Relaxed surfaces of Zr2ZnGa3 (Cm)

Miller indices refer to the conventional cell with roughly a = 10.0 Å, b = 4.2 Å, c = 6.7 Å, beta = 131.5°. A slab's termination, or an adsorbate's site, needn't be the most stable one. Unless it was free, the lattice is the bulk crystal's, which may come from another functional.

A (31-1) slab (15 Ga, 5 Zn and 10 Zr atoms), relaxed in r2SCAN with the first 12 atoms held:
30
Lattice="5.4743 0 0 -2.5143 7.3293 0 0 0 26.6497" pbc="T T F"
Zr 0.03 5.249 11.019
Ga 2.61 0.822 11.063
Zn 4.294 2.556 11.405
Ga 2.411 5.349 12.663
Ga -1.258 7.072 12.948
Zr 1.286 2.633 13.024
Zr 4.003 0.599 13.6
Ga 4.069 3.501 13.644
Zn 0.278 5.235 13.987
Ga 0.91 0.698 15.245
Ga 2.714 2.421 15.53
Zr 2.745 5.311 15.606
Ga 2.485 7.223 7.557
Ga 1.225 1.792 7.689
Zr 1.346 4.629 8.021
Ga -1.384 5.299 8.241
Zr 3.992 2.489 8.549
Zn 0.186 7.211 8.685
Ga 0.964 2.678 10.097
Ga 2.798 4.426 10.367
Zr 2.808 7.317 10.443
Zr -0.014 3.239 16.176
Ga 0.01 6.129 16.244
Zn 4.239 0.583 16.556
Ga 2.55 3.337 17.953
Zr 1.296 0.718 18.063
Ga -1.299 5.277 18.397
Zr 1.443 5.927 18.589
Ga 4.059 1.366 18.944
Zn 0.161 3.28 18.999

A (111) slab (15 Ga, 5 Zn and 10 Zr atoms), relaxed in r2SCAN with the first 12 atoms held:
30
Lattice="5.5269 0 0 2.5951 7.3011 0 0 0 26.6382" pbc="T T F"
Zr 5.478 5.169 11.068
Ga 2.92 0.761 11.155
Ga 1.113 2.482 11.438
Ga 3.039 5.332 12.634
Zr 4.236 2.633 13.036
Zn 6.809 6.982 13.019
Zr 1.439 0.568 13.635
Ga 1.476 3.462 13.722
Ga 5.196 5.183 14.005
Ga 4.526 0.731 15.2
Zn 2.77 2.382 15.586
Zr 2.791 5.333 15.603
Ga 3.017 7.148 7.532
Zn 4.245 1.662 7.776
Zr 4.157 4.575 8.041
Ga 6.946 5.218 8.361
Zr 1.433 2.417 8.582
Ga 5.29 7.125 8.763
Ga 4.478 2.638 10.073
Zn 2.686 4.32 10.428
Zr 2.743 7.254 10.463
Zr 5.542 3.237 16.205
Ga 5.596 6.115 16.308
Ga 1.165 0.571 16.548
Ga 2.967 3.419 17.888
Zr 4.209 0.792 18.066
Zn 6.884 5.279 18.41
Zr 4.123 5.968 18.637
Ga 1.412 1.523 18.918
Ga 5.263 3.419 19.112

A (31-1) slab (9 Ga, 3 Zn and 6 Zr atoms), relaxed in RPBE with the first 9 atoms held:
18
Lattice="5.5616 0 0 -2.5217 7.4311 0 0 0 21.5884" pbc="T T F"
Ga 2.554 7.314 6.292
Ga 1.255 1.854 6.376
Zr 1.391 4.692 6.775
Ga -1.38 5.331 6.977
Zr 4.073 2.5 7.301
Zn 0.193 7.308 7.448
Ga 0.975 2.706 8.875
Ga 2.824 4.46 9.152
Zr 2.858 7.38 9.246
Ga 2.591 0.759 9.845
Zr 0.043 5.287 9.82
Zn 4.348 2.584 10.248
Ga 2.635 5.322 11.64
Zr 1.342 2.704 11.757
Ga -1.29 7.338 12.082
Zr 4.02 0.51 12.236
Ga 4.126 3.276 12.73
Zn 0.161 5.261 12.712

A (31-1) slab with N added as an adsorbate (9 Ga, 1 N, 3 Zn and 6 Zr atoms), relaxed in RPBE with the first 9 atoms held:
19
Lattice="5.5616 0 0 -2.5217 7.4311 0 0 0 21.5884" pbc="T T F"
Ga 4.144 3.31 6.387
Zn 0.182 5.297 6.381
Zr 4.05 0.541 6.837
Ga -1.264 7.366 7.02
Zr 1.351 2.737 7.33
Ga 2.652 5.35 7.453
Zn 4.37 2.591 8.875
Ga 2.649 0.826 9.213
Zr 0.057 5.325 9.274
Zr 2.927 7.387 9.826
Ga 2.826 4.496 9.94
Ga 0.948 2.725 10.233
Zn 0.445 7.271 11.51
Zr 4.171 2.63 11.98
Ga -1.484 5.675 12.003
Zr 1.206 4.643 12.463
Ga 1.362 1.605 12.603
N -0.661 4.158 13.071
Ga 2.417 7.336 13.15

A (31-1) slab with N added as an adsorbate (9 Ga, 1 N, 3 Zn and 6 Zr atoms), relaxed in RPBE with the first 9 atoms held:
19
Lattice="5.5616 0 0 -2.5217 7.4311 0 0 0 21.5884" pbc="T T F"
Ga 2.554 7.314 6.292
Ga 1.255 1.854 6.376
Zr 1.391 4.692 6.775
Ga -1.38 5.331 6.977
Zr 4.073 2.5 7.301
Zn 0.193 7.308 7.448
Ga 0.975 2.706 8.875
Ga 2.824 4.46 9.152
Zr 2.858 7.38 9.246
Zr 0.011 5.318 9.798
Ga 2.598 0.777 9.874
Zn 4.378 2.579 10.25
Ga 2.52 5.425 11.538
Zr 1.474 2.727 11.976
Ga -1.329 7.274 11.96
Zr 3.922 0.688 12.453
Ga 4.307 3.627 12.646
Zn 0.366 5.5 13.023
N 2.978 2.273 13.263

A (31-1) slab (9 Ga, 3 Zn and 6 Zr atoms), relaxed in RPBE with the first 9 atoms held:
18
Lattice="5.5616 0 0 -2.5217 7.4311 0 0 0 21.5884" pbc="T T F"
Ga 4.144 3.31 6.387
Zn 0.182 5.297 6.381
Zr 4.05 0.541 6.837
Ga -1.264 7.366 7.02
Zr 1.351 2.737 7.33
Ga 2.652 5.35 7.453
Zn 4.37 2.591 8.875
Ga 2.649 0.826 9.213
Zr 0.057 5.325 9.274
Zr 2.897 7.418 9.844
Ga 2.861 4.521 9.91
Ga 0.982 2.724 10.24
Zn 0.202 7.325 11.65
Zr 4.07 2.525 11.782
Ga -1.366 5.35 12.123
Zr 1.407 4.709 12.301
Ga 1.26 1.871 12.728
Ga 2.56 7.337 12.79
